Relaxed structures from a DFT study of EtCp adsorbed on Ir(211)

They can include metastable forms and reference structures, such as a clean host or a free molecule. Learned potentials proposed many of the starting structures, and made any amorphous part.

A slab (C7H9Ir72), relaxed in rev-vdW-DF2 with the first 36 atoms held:
88
Lattice="10.5678 0 0 -2.1136 10.3543 0 0 0 25" pbc="T T F"
Ir 9.511 0.863 6
Ir 7.397 2.589 6
Ir 5.284 4.314 6
Ir 3.17 6.04 6
Ir 1.057 7.766 6
Ir -1.057 9.492 6
Ir 3.523 0 6.788
Ir 1.409 1.726 6.788
Ir -0.705 3.451 6.788
Ir 7.75 5.177 6.788
Ir 5.636 6.903 6.788
Ir 3.523 8.629 6.788
Ir 5.988 0.863 7.575
Ir 3.875 2.589 7.575
Ir 1.761 4.314 7.575
Ir -0.352 6.04 7.575
Ir 8.102 7.766 7.575
Ir 5.988 9.492 7.575
Ir 0 0 8.363
Ir 8.454 1.726 8.363
Ir 6.341 3.451 8.363
Ir 4.227 5.177 8.363
Ir 2.114 6.903 8.363
Ir 0 8.629 8.363
Ir 2.466 0.863 9.151
Ir 0.352 2.589 9.151
Ir 8.806 4.314 9.151
Ir 6.693 6.04 9.151
Ir 4.579 7.766 9.151
Ir 2.466 9.492 9.151
Ir 7.045 0 9.938
Ir 4.932 1.726 9.938
Ir 2.818 3.451 9.938
Ir 0.705 5.177 9.938
Ir -1.409 6.903 9.938
Ir 7.045 8.629 9.938
Ir 9.495 0.846 10.714
Ir 7.386 2.565 10.713
Ir 5.267 4.293 10.721
Ir 3.149 6.023 10.713
Ir 1.043 7.746 10.714
Ir -1.07 9.475 10.721
Ir 1.392 1.704 11.456
Ir 9.849 3.428 11.454
Ir 7.731 5.152 11.456
Ir 5.615 6.878 11.458
Ir 3.503 8.609 11.454
Ir 1.392 10.333 11.456
Ir 5.973 0.883 12.283
Ir 3.879 2.594 12.294
Ir 1.785 4.303 12.284
Ir -0.342 6.042 12.254
Ir 8.109 7.774 12.25
Ir 5.989 9.503 12.254
Ir 10.562 0.002 13.147
Ir 8.459 1.731 13.148
Ir 6.351 3.449 13.102
Ir 4.222 5.187 13.101
Ir 2.119 6.908 13.148
Ir 0.004 8.623 13.148
Ir 2.435 0.823 13.752
Ir 0.335 2.585 13.774
Ir 8.792 4.307 13.778
Ir 6.686 6.029 13.79
Ir 4.576 7.752 13.779
Ir 2.466 9.473 13.776
Ir 0.621 5.128 14.498
Ir 9.106 6.832 14.5
Ir 6.988 8.563 14.499
Ir 4.901 10.265 14.499
Ir 4.913 1.669 14.588
Ir 2.753 3.414 14.596
H 6.058 5.194 15.73
C 4.032 1.575 16.564
C 5.206 2.422 16.629
C 2.843 2.477 16.564
C 3.331 3.836 16.666
C 4.773 3.802 16.664
H 4.216 6.584 16.675
C 5.665 4.965 16.78
H 3.985 0.557 16.949
H 1.866 2.15 16.919
H 6.194 2.114 16.974
H 2.758 4.688 17.027
H 6.584 4.681 17.32
C 5.036 6.24 17.325
H 5.784 7.045 17.357
H 4.639 6.092 18.341

A slab (C7H9Ir72), relaxed in rev-vdW-DF2 with the first 36 atoms held:
88
Lattice="10.5678 0 0 -2.1136 10.3543 0 0 0 25" pbc="T T F"
Ir 9.511 0.863 6
Ir 7.397 2.589 6
Ir 5.284 4.314 6
Ir 3.17 6.04 6
Ir 1.057 7.766 6
Ir -1.057 9.492 6
Ir 3.523 0 6.788
Ir 1.409 1.726 6.788
Ir -0.705 3.451 6.788
Ir 7.75 5.177 6.788
Ir 5.636 6.903 6.788
Ir 3.523 8.629 6.788
Ir 5.988 0.863 7.575
Ir 3.875 2.589 7.575
Ir 1.761 4.314 7.575
Ir -0.352 6.04 7.575
Ir 8.102 7.766 7.575
Ir 5.988 9.492 7.575
Ir 0 0 8.363
Ir 8.454 1.726 8.363
Ir 6.341 3.451 8.363
Ir 4.227 5.177 8.363
Ir 2.114 6.903 8.363
Ir 0 8.629 8.363
Ir 2.466 0.863 9.151
Ir 0.352 2.589 9.151
Ir 8.806 4.314 9.151
Ir 6.693 6.04 9.151
Ir 4.579 7.766 9.151
Ir 2.466 9.492 9.151
Ir 7.045 0 9.938
Ir 4.932 1.726 9.938
Ir 2.818 3.451 9.938
Ir 0.705 5.177 9.938
Ir -1.409 6.903 9.938
Ir 7.045 8.629 9.938
Ir 9.497 0.844 10.72
Ir 7.381 2.57 10.726
Ir 5.268 4.296 10.72
Ir 3.157 6.023 10.722
Ir 1.046 7.753 10.72
Ir -1.07 9.475 10.721
Ir 9.845 3.431 11.448
Ir 7.734 5.156 11.448
Ir 1.397 1.7 11.453
Ir 5.613 6.885 11.453
Ir 3.495 8.614 11.481
Ir 1.4 10.324 11.48
Ir 5.991 0.866 12.281
Ir 3.901 2.579 12.277
Ir 1.771 4.316 12.253
Ir -0.344 6.05 12.253
Ir 8.101 7.775 12.253
Ir 5.976 9.514 12.275
Ir 8.452 1.735 13.135
Ir 6.353 3.452 13.143
Ir 2.111 6.899 13.14
Ir -0.004 8.625 13.141
Ir 10.554 0.003 13.15
Ir 4.232 5.163 13.15
Ir 2.41 0.867 13.759
Ir 0.333 2.577 13.774
Ir 8.798 4.307 13.769
Ir 6.686 6.016 13.776
Ir 4.596 7.711 13.759
Ir 2.433 9.454 13.888
Ir 2.728 3.411 14.494
Ir 0.642 5.104 14.5
Ir 9.101 6.827 14.501
Ir 7.024 8.533 14.495
Ir 4.845 1.684 14.556
Ir 4.904 10.256 14.554
C 2.545 9.589 16.072
H 9.03 1.998 16.172
C 4.304 0.66 16.375
C 4.011 9.513 16.372
H 1.891 8.795 16.454
C 5.504 1.407 16.649
C 6.65 0.468 16.68
H 3.312 0.941 16.732
H 4.473 8.588 16.725
C 8.608 2.034 17.187
H 5.532 2.368 17.166
H 7.935 2.905 17.232
H 6.452 10.231 17.411
C 7.876 0.732 17.512
H 9.431 2.206 17.896
H 7.549 0.75 18.571

A slab (C7H9Ir72), relaxed in rev-vdW-DF2 with the first 36 atoms held:
88
Lattice="10.5678 0 0 -2.1136 10.3543 0 0 0 25" pbc="T T F"
Ir 9.511 0.863 6
Ir 7.397 2.589 6
Ir 5.284 4.314 6
Ir 3.17 6.04 6
Ir 1.057 7.766 6
Ir -1.057 9.492 6
Ir 3.523 0 6.788
Ir 1.409 1.726 6.788
Ir -0.705 3.451 6.788
Ir 7.75 5.177 6.788
Ir 5.636 6.903 6.788
Ir 3.523 8.629 6.788
Ir 5.988 0.863 7.575
Ir 3.875 2.589 7.575
Ir 1.761 4.314 7.575
Ir -0.352 6.04 7.575
Ir 8.102 7.766 7.575
Ir 5.988 9.492 7.575
Ir 0 0 8.363
Ir 8.454 1.726 8.363
Ir 6.341 3.451 8.363
Ir 4.227 5.177 8.363
Ir 2.114 6.903 8.363
Ir 0 8.629 8.363
Ir 2.466 0.863 9.151
Ir 0.352 2.589 9.151
Ir 8.806 4.314 9.151
Ir 6.693 6.04 9.151
Ir 4.579 7.766 9.151
Ir 2.466 9.492 9.151
Ir 7.045 0 9.938
Ir 4.932 1.726 9.938
Ir 2.818 3.451 9.938
Ir 0.705 5.177 9.938
Ir -1.409 6.903 9.938
Ir 7.045 8.629 9.938
Ir 9.496 0.843 10.726
Ir 7.382 2.572 10.719
Ir 5.269 4.298 10.721
Ir 3.159 6.027 10.72
Ir 1.043 7.749 10.722
Ir -1.072 9.473 10.721
Ir 1.392 1.707 11.448
Ir 9.847 3.43 11.449
Ir 7.728 5.16 11.453
Ir 5.608 6.888 11.481
Ir 3.514 8.599 11.481
Ir 1.395 10.328 11.453
Ir 6.011 0.857 12.273
Ir 3.886 2.586 12.258
Ir 1.769 4.323 12.254
Ir -0.354 6.051 12.253
Ir 8.087 7.79 12.275
Ir 5.992 9.494 12.276
Ir -0.001 0.012 13.143
Ir 8.464 1.727 13.141
Ir 6.348 3.442 13.143
Ir 4.224 5.174 13.143
Ir 2.11 6.899 13.141
Ir -0.015 8.631 13.152
Ir 2.442 0.851 13.775
Ir 0.342 2.579 13.771
Ir 8.798 4.293 13.776
Ir 6.707 5.988 13.76
Ir 2.408 9.495 13.759
Ir 4.549 7.724 13.899
Ir 4.844 1.696 14.497
Ir 2.751 3.382 14.502
Ir 0.645 5.101 14.501
Ir 9.136 6.807 14.494
Ir 4.846 10.304 14.537
Ir 7.025 8.54 14.551
C 4.674 7.902 16.09
C 6.143 7.844 16.386
C 4.303 9.328 16.376
H 6.02 2.146 16.515
H 4.028 7.107 16.482
C 6.635 9.175 16.629
H 3.302 9.594 16.719
C 5.486 10.112 16.654
H 6.616 6.935 16.759
H 8.475 1.679 16.959
H 7.574 9.411 17.134
C 7.686 1.056 17.416
C 6.39 1.851 17.525
H 5.594 1.28 18.023
H 6.547 2.783 18.085
H 8.045 0.814 18.435

A slab (C7H9Ir72), relaxed in rev-vdW-DF2 with the first 36 atoms held:
88
Lattice="10.5678 0 0 -2.1136 10.3543 0 0 0 25" pbc="T T F"
Ir 9.511 0.863 6
Ir 7.397 2.589 6
Ir 5.284 4.314 6
Ir 3.17 6.04 6
Ir 1.057 7.766 6
Ir -1.057 9.492 6
Ir 3.523 0 6.788
Ir 1.409 1.726 6.788
Ir -0.705 3.451 6.788
Ir 7.75 5.177 6.788
Ir 5.636 6.903 6.788
Ir 3.523 8.629 6.788
Ir 5.988 0.863 7.575
Ir 3.875 2.589 7.575
Ir 1.761 4.314 7.575
Ir -0.352 6.04 7.575
Ir 8.102 7.766 7.575
Ir 5.988 9.492 7.575
Ir 0 0 8.363
Ir 8.454 1.726 8.363
Ir 6.341 3.451 8.363
Ir 4.227 5.177 8.363
Ir 2.114 6.903 8.363
Ir 0 8.629 8.363
Ir 2.466 0.863 9.151
Ir 0.352 2.589 9.151
Ir 8.806 4.314 9.151
Ir 6.693 6.04 9.151
Ir 4.579 7.766 9.151
Ir 2.466 9.492 9.151
Ir 7.045 0 9.938
Ir 4.932 1.726 9.938
Ir 2.818 3.451 9.938
Ir 0.705 5.177 9.938
Ir -1.409 6.903 9.938
Ir 7.045 8.629 9.938
Ir 9.493 0.842 10.72
Ir 7.38 2.571 10.715
Ir 5.27 4.294 10.716
Ir 3.156 6.022 10.718
Ir 1.041 7.748 10.716
Ir -1.071 9.467 10.719
Ir 9.846 3.431 11.45
Ir 1.391 1.699 11.457
Ir 7.729 5.157 11.454
Ir 5.62 6.88 11.456
Ir 3.506 8.61 11.456
Ir 1.394 10.329 11.455
Ir 1.771 4.322 12.249
Ir 6.012 0.852 12.286
Ir 3.887 2.588 12.255
Ir -0.353 6.052 12.256
Ir 8.079 7.791 12.3
Ir 5.992 9.493 12.276
Ir 0.008 0.006 13.111
Ir 8.463 1.734 13.115
Ir 6.342 3.443 13.145
Ir 4.231 5.17 13.149
Ir 2.114 6.904 13.149
Ir 0 8.631 13.146
Ir 4.548 7.726 13.746
Ir 2.455 0.853 13.78
Ir 0.349 2.583 13.773
Ir 8.803 4.29 13.774
Ir 6.696 6.009 13.772
Ir 2.441 9.483 13.778
Ir 4.852 1.672 14.502
Ir 2.762 3.38 14.501
Ir 0.649 5.102 14.499
Ir 9.137 6.799 14.497
Ir 7.033 8.572 14.62
Ir 4.902 10.318 14.559
H 10.391 0.215 16.3
H 6.391 5.627 16.294
C 7.33 10.033 16.314
C 8.124 0.359 16.365
H 4.225 6.943 16.461
C 5.028 9.677 16.611
H 8.027 1.407 16.651
C 5.762 8.392 16.73
C 7.167 8.672 16.768
C 5.07 7.133 17.15
H 4.078 9.817 17.13
H 7.943 8.027 17.178
C 5.939 5.888 17.269
H 5.335 5.027 17.588
H 6.758 6.023 17.992
H 4.595 7.355 18.127

A slab (C7H9Ir72), relaxed in rev-vdW-DF2 with the first 36 atoms held:
88
Lattice="10.5678 0 0 -2.1136 10.3543 0 0 0 25" pbc="T T F"
Ir 9.511 0.863 6
Ir 7.397 2.589 6
Ir 5.284 4.314 6
Ir 3.17 6.04 6
Ir 1.057 7.766 6
Ir -1.057 9.492 6
Ir 3.523 0 6.788
Ir 1.409 1.726 6.788
Ir -0.705 3.451 6.788
Ir 7.75 5.177 6.788
Ir 5.636 6.903 6.788
Ir 3.523 8.629 6.788
Ir 5.988 0.863 7.575
Ir 3.875 2.589 7.575
Ir 1.761 4.314 7.575
Ir -0.352 6.04 7.575
Ir 8.102 7.766 7.575
Ir 5.988 9.492 7.575
Ir 0 0 8.363
Ir 8.454 1.726 8.363
Ir 6.341 3.451 8.363
Ir 4.227 5.177 8.363
Ir 2.114 6.903 8.363
Ir 0 8.629 8.363
Ir 2.466 0.863 9.151
Ir 0.352 2.589 9.151
Ir 8.806 4.314 9.151
Ir 6.693 6.04 9.151
Ir 4.579 7.766 9.151
Ir 2.466 9.492 9.151
Ir 7.045 0 9.938
Ir 4.932 1.726 9.938
Ir 2.818 3.451 9.938
Ir 0.705 5.177 9.938
Ir -1.409 6.903 9.938
Ir 7.045 8.629 9.938
Ir 9.497 0.847 10.722
Ir 7.386 2.576 10.72
Ir 5.27 4.296 10.722
Ir 3.156 6.021 10.72
Ir 1.041 7.746 10.726
Ir -1.072 9.474 10.719
Ir 3.505 8.609 11.448
Ir 1.394 10.334 11.446
Ir 1.387 1.708 11.453
Ir 9.835 3.437 11.479
Ir 7.741 5.146 11.481
Ir 5.624 6.877 11.453
Ir 5.995 0.874 12.253
Ir 3.869 2.603 12.263
Ir 1.748 4.337 12.28
Ir -0.35 6.042 12.278
Ir 8.126 7.758 12.272
Ir 5.998 9.493 12.252
Ir 8.45 1.722 13.141
Ir 6.339 3.449 13.144
Ir 4.218 5.184 13.145
Ir 2.112 6.911 13.142
Ir 0.012 8.63 13.14
Ir -2.108 10.34 13.15
Ir 2.46 0.835 13.771
Ir 0.363 2.536 13.755
Ir 6.639 6.046 13.758
Ir 4.559 7.755 13.774
Ir 2.458 9.48 13.769
Ir 8.781 4.274 13.9
Ir 4.88 1.642 14.5
Ir 2.803 3.357 14.5
Ir 9.073 6.866 14.546
Ir 6.954 8.59 14.493
Ir 4.869 10.283 14.5
Ir 0.676 5.085 14.562
C 8.92 4.447 16.089
C -0.176 4.375 16.421
C 8.538 5.868 16.376
H 0.146 2.252 16.459
H 8.274 3.65 16.482
H 2.492 3.332 16.594
C 0.305 5.721 16.643
C -0.843 6.643 16.637
H 7.54 6.134 16.727
C 0.357 3.133 17.097
H 1.244 5.972 17.139
H -0.82 7.613 17.134
C 1.824 3.161 17.486
H 2.145 2.206 17.922
H -0.249 2.989 18.014
H 2.058 3.974 18.189
